Relaxed structures: Eu on Ga2AsSb(001)

The contact is strained to fit the semiconductor's face, in one or more orientations, and the learned potential PET-MAD chose the terminations. DFT then relaxed each cell, with the semiconductor's middle held.

A periodic cell with two interfaces (As26Eu30Ga40Sb21), relaxed in r2SCAN:
117
Lattice="4.1757 8.3514 0 -8.3514 4.1757 0 -0.7066 -4.8464 38.139" pbc="T T T"
Ga -2.088 2.088 0
Ga -6.264 6.264 0
Ga -2.088 6.264 0
Ga 2.088 6.264 0
Ga -2.088 10.439 0
Sb -4.176 2.088 1.579
Sb 0 2.088 1.579
Sb -4.176 6.264 1.579
Sb 0 6.264 1.579
Sb -4.176 10.439 1.579
Ga 0 0 3.158
Ga -4.176 4.176 3.158
Ga 0 4.176 3.158
Ga -4.176 8.351 3.158
Ga 0 8.351 3.158
As -6.264 4.176 4.531
As -2.088 4.176 4.531
As 2.088 4.176 4.531
As -2.088 8.351 4.531
As 2.088 8.351 4.531
Ga -2.182 2.087 5.86
Ga 2.106 6.226 5.949
Ga -6.25 6.251 5.923
Ga -2.094 6.296 5.895
Ga -2.118 10.455 5.968
Sb -0.103 2.094 7.432
Sb -0.024 6.328 7.531
Sb -4.169 2.119 7.622
Sb -4.136 6.39 7.56
Sb -4.192 10.343 7.643
Ga -0.926 0.019 8.947
Ga -3.284 4.306 8.968
Ga -0.536 4.131 9.084
Ga 0.599 8.419 9.262
Ga -4.033 8.253 9.456
Eu -6.442 6.053 9.986
Eu 1.934 5.795 10.198
Eu -6.142 2.038 10.449
Eu -1.677 6.552 10.648
Eu -2.115 2.349 11.089
As -0.095 -0.201 11.374
As -4.124 4.733 11.533
As 0.951 4.706 12.934
Eu -4.502 7.874 12.976
Eu 1.433 7.713 13.124
As -1.588 8.423 13.178
Eu 0.438 1.807 13.566
Eu -5.215 3.116 13.885
Eu -1.795 5.202 14.129
As -2.422 2.15 14.29
Eu -4.514 0.211 15.977
Eu 1.478 4.784 16.122
Sb -6.248 5.455 16.202
Eu -1.184 2.135 16.965
Eu -7.808 2.669 17.02
Eu -3.76 7.034 17.376
As -5.816 0.452 18.637
Eu -4.698 3.318 19.01
Eu -1.313 5.518 19.108
Eu -2.747 -0.117 19.403
Eu 1.351 2.63 19.55
As 0.309 -0.164 19.782
Eu -4.296 9.449 20.206
As -4.124 6.206 20.521
As 0.926 5.563 21.137
As -3.378 1.949 21.608
Eu -1.395 7.984 21.714
Eu -5.91 4.025 22.165
Eu -1.383 -0.429 22.613
Eu 2.799 3.665 22.888
Eu -1.383 3.937 22.918
Ga -7.347 1.495 23.551
As 0.693 1.827 23.883
Eu -4.291 1.762 24.44
Ga -1.079 -2.51 24.999
Ga -1.236 1.062 25.25
Ga -3.018 4.759 25.843
Eu -6.989 3.674 26.068
Eu -2.758 7.828 26.069
Eu 1.343 3.554 26.466
Ga -2.64 2.497 26.854
Eu -2.815 -0.788 26.974
Sb -4.99 1.509 27.749
Sb -0.912 5.505 27.695
Sb -4.927 5.594 27.708
Sb -0.502 -2.763 27.847
Sb -0.49 1.404 28.038
Ga -5.006 -0.71 29.384
Ga -4.913 3.579 29.435
Ga -4.868 7.634 29.423
Ga -0.745 3.62 29.531
Ga -0.681 -0.762 29.577
As -2.858 -0.694 30.803
As 1.392 3.532 30.842
As -6.999 -0.675 30.854
As -6.953 3.517 30.9
As -2.838 3.501 30.852
Ga -2.794 -2.754 32.226
Ga -6.966 1.412 32.239
Ga -2.804 1.402 32.211
Ga 1.378 1.449 32.237
Ga -2.796 5.584 32.233
Sb -0.707 -2.759 33.813
Sb -4.882 1.417 33.813
Sb -0.707 1.417 33.813
Sb -4.882 5.593 33.813
Sb -0.707 5.593 33.813
Ga -4.882 -0.671 35.391
Ga -0.707 -0.671 35.391
Ga -4.882 3.505 35.391
Ga -0.707 3.505 35.391
Ga -4.882 7.681 35.391
As -6.97 -0.671 36.765
As -2.794 -0.671 36.765
As -6.97 3.505 36.765
As -2.794 3.505 36.765
As 1.381 3.505 36.765

A periodic cell with two interfaces (As23Eu24Ga32Sb16), relaxed in r2SCAN:
95
Lattice="8.3514 0 0 0 8.3514 0 2.9515 -3.8639 39.7559" pbc="T T T"
Ga 2.088 2.088 0
Ga 6.264 2.088 0
Ga 2.088 6.264 0
Ga 6.264 6.264 0
Sb 4.176 2.088 1.579
Sb 8.351 2.088 1.579
Sb 4.176 6.264 1.579
Sb 8.351 6.264 1.579
Ga 4.176 0 3.158
Ga 8.351 0 3.158
Ga 4.176 4.176 3.158
Ga 8.351 4.176 3.158
As 2.088 0 4.531
As 6.264 0 4.531
As 2.088 4.176 4.531
As 6.264 4.176 4.531
Ga 6.263 2.07 5.775
Ga 2.087 2.087 5.907
Ga 2.087 6.262 6.014
Ga 6.261 6.282 6.034
Sb 4.28 2.16 7.424
Sb 8.244 2.158 7.427
Sb 4.173 6.172 7.704
Sb 8.349 6.175 7.701
Ga 4.179 0.147 9.105
Ga 8.338 0.145 9.108
Eu 2.088 3.582 9.219
Ga 5.029 4.035 9.32
Ga 7.5 4.043 9.311
As 6.254 0.172 10.719
As 2.084 0.406 10.659
Eu 4.176 6.242 11.372
Eu 8.322 6.244 11.381
Eu 4.351 2.263 12.033
Eu 8.154 2.276 12.015
As 6.244 4.747 12.928
Eu 6.268 -0.851 14.61
Eu 2.06 -0.661 14.718
As 4.18 1.349 14.913
As 8.329 1.392 14.879
Eu 2.094 3.546 15.12
Eu 6.243 3.44 15.519
Eu 8.398 1.175 17.851
Eu 4.097 1.291 17.91
Eu 4.193 5.574 18.1
Eu 8.268 5.514 18.284
Eu 1.985 -0.702 20.533
Eu 1.934 3.227 20.55
Eu 6.46 3.322 20.556
As 4.174 5.241 21.091
Eu 6.287 -0.93 21.293
As 8.471 5.371 21.503
As 9.944 1.012 23.097
Eu 4.133 2.729 23.135
Eu 2.588 -1.995 23.466
Eu 8.46 3.555 24.073
Eu 7.353 0.116 25.19
As 5.002 -1.83 25.585
As 5.376 2.496 25.742
As 9.144 -2.235 25.821
Eu 2.934 0.47 25.956
Eu 3.087 4.49 26.815
Eu 6.923 4.66 27.149
Ga 9.07 1.924 27.573
Ga 5.049 -0.928 27.924
Ga 9.123 -0.852 27.938
Ga 5.147 1.624 28.049
Sb 2.86 2.322 29.35
Sb 2.906 -1.681 29.398
Sb 7.107 -1.616 29.535
Sb 7.228 2.337 29.52
Ga 2.922 4.484 30.946
Ga 7.12 4.516 31.029
Ga 2.945 0.334 31.088
Ga 7.132 0.363 31.235
As 5.011 4.499 32.388
As 9.215 4.504 32.413
As 5.009 0.339 32.505
As 9.244 0.322 32.519
Ga 5.032 -1.785 33.832
Ga 9.221 -1.788 33.848
Ga 5.032 2.441 33.842
Ga 9.218 2.434 33.845
Sb 2.952 -1.776 35.43
Sb 7.127 -1.776 35.43
Sb 2.951 2.4 35.43
Sb 7.127 2.4 35.43
Ga 2.951 0.312 37.008
Ga 7.127 0.312 37.008
Ga 2.951 4.487 37.008
Ga 7.127 4.487 37.008
As 5.039 0.312 38.382
As 9.215 0.312 38.382
As 5.039 4.487 38.382
As 9.215 4.487 38.382
